Relaxed crystal structures

Ac2SbAs (R-3m), relaxed in r2SCAN+rVV10:
{"group": "R-3m", "cell": {"a": 4.654, "c": 22.908}, "sites": [["Sb", "3a", 0, 0, 0], ["As", "3b", 0, 0, 0.5], ["Ac", "6c", 0, 0, 0.2455]]}

KAc2SbTe2 (P-3m1), relaxed in r2SCAN+rVV10:
{"group": "P-3m1", "cell": {"a": 4.806, "c": 12.021}, "sites": [["Sb", "1a", 0, 0, 0], ["K", "1b", 0, 0, 0.5], ["Ac", "2d", "1/3", "2/3", 0.1635], ["Te", "2d", "2/3", "1/3", 0.3165]]}

Ac2SbAs (P63/mmc), relaxed in r2SCAN+rVV10:
{"group": "P6_3/mmc", "cell": {"a": 4.63, "c": 15.644}, "sites": [["As", "2a", 0, 0, 0], ["Sb", "2d", "1/3", "2/3", 0.75], ["Ac", "4f", "1/3", "2/3", 0.1161]]}

KY2SbTe2 (P-3m1), relaxed in r2SCAN+rVV10:
{"group": "P-3m1", "cell": {"a": 4.425, "c": 11.706}, "sites": [["Sb", "1a", 0, 0, 0], ["K", "1b", 0, 0, 0.5], ["Y", "2d", "1/3", "2/3", 0.1529], ["Te", "2d", "2/3", "1/3", 0.2998]]}

CsAc3Sb2Te2 (R-3m), relaxed in r2SCAN+rVV10:
{"group": "R-3m", "cell": {"a": 4.819, "c": 50.232}, "sites": [["Ac", "3a", 0, 0, 0], ["Cs", "3b", 0, 0, 0.5], ["Sb", "6c", 0, 0, 0.3721], ["Ac", "6c", 0, 0, 0.7444], ["Te", "6c", 0, 0, 0.1142]]}

BaThSb2 (R-3m), relaxed in r2SCAN+rVV10:
{"group": "R-3m", "cell": {"a": 4.667, "c": 23.844}, "sites": [["Th", "3a", 0, 0, 0], ["Ba", "3b", 0, 0, 0.5], ["Sb", "6c", 0, 0, 0.2607]]}

Ba2Th2SbAs3 (R-3m), relaxed in r2SCAN+rVV10:
{"group": "R-3m", "cell": {"a": 8.956, "c": 22.932}, "sites": [["Th", "3a", 0, 0, 0], ["Th", "9e", 0.5, 0, 0], ["Ba", "3b", 0, 0, 0.5], ["Ba", "9d", 0.5, 0, 0.5], ["Sb", "6c", 0, 0, 0.2573], ["As", "18h", 0.4995, 0.5005, 0.2636]]}

CsTaSb2 (I4/mcm), relaxed in r2SCAN+rVV10:
{"group": "I4/mcm", "cell": {"a": 9.263, "c": 7.12}, "sites": [["Cs", "4a", 0, 0, 0.25], ["Ta", "4b", 0, 0.5, 0.25], ["Sb", "8h", 0.1543, 0.6543, 0]]}

CsLa2SbTe2 (P-3m1), relaxed in r2SCAN+rVV10:
{"group": "P-3m1", "cell": {"a": 4.68, "c": 12.665}, "sites": [["Sb", "1a", 0, 0, 0], ["Cs", "1b", 0, 0, 0.5], ["La", "2d", "1/3", "2/3", 0.149], ["Te", "2d", "2/3", "1/3", 0.2884]]}

CsYAc2Sb2Te2 (R-3m), relaxed in r2SCAN+rVV10:
{"group": "R-3m", "cell": {"a": 4.693, "c": 49.475}, "sites": [["Y", "3a", 0, 0, 0], ["Cs", "3b", 0, 0, 0.5], ["Sb", "6c", 0, 0, 0.3671], ["Ac", "6c", 0, 0, 0.741], ["Te", "6c", 0, 0, 0.1127]]}

CsAc3SbAsTe2 (P2/m), relaxed in r2SCAN+rVV10:
{"group": "P2/m", "cell": {"a": 8.22, "b": 4.738, "c": 16.825, "beta": 99.41}, "sites": [["Ac", "1a", 0, 0, 0], ["Ac", "1e", 0.5, 0.5, 0], ["Sb", "2m", 0.3704, 0, 0.1146], ["As", "2n", 0.8727, 0.5, 0.1124], ["Ac", "2m", 0.7505, 0, 0.2243], ["Ac", "2n", 0.2351, 0.5, 0.2297], ["Te", "2m", 0.1131, 0, 0.343], ["Te", "2n", 0.6141, 0.5, 0.3369], ["Cs", "1g", 0.5, 0, 0.5], ["Cs", "1f", 0, 0.5, 0.5]]}

Cs3Y6Sb2AsTe6 (P-31m), relaxed in r2SCAN+rVV10:
{"group": "P-31m", "cell": {"a": 7.632, "c": 12.419}, "sites": [["As", "1a", 0, 0, 0], ["Sb", "2c", "1/3", "2/3", 0], ["Y", "6k", 0.3229, 0, 0.1388], ["Te", "6k", 0.6628, 0, 0.2782], ["Cs", "1b", 0, 0, 0.5], ["Cs", "2d", "1/3", "2/3", 0.5]]}
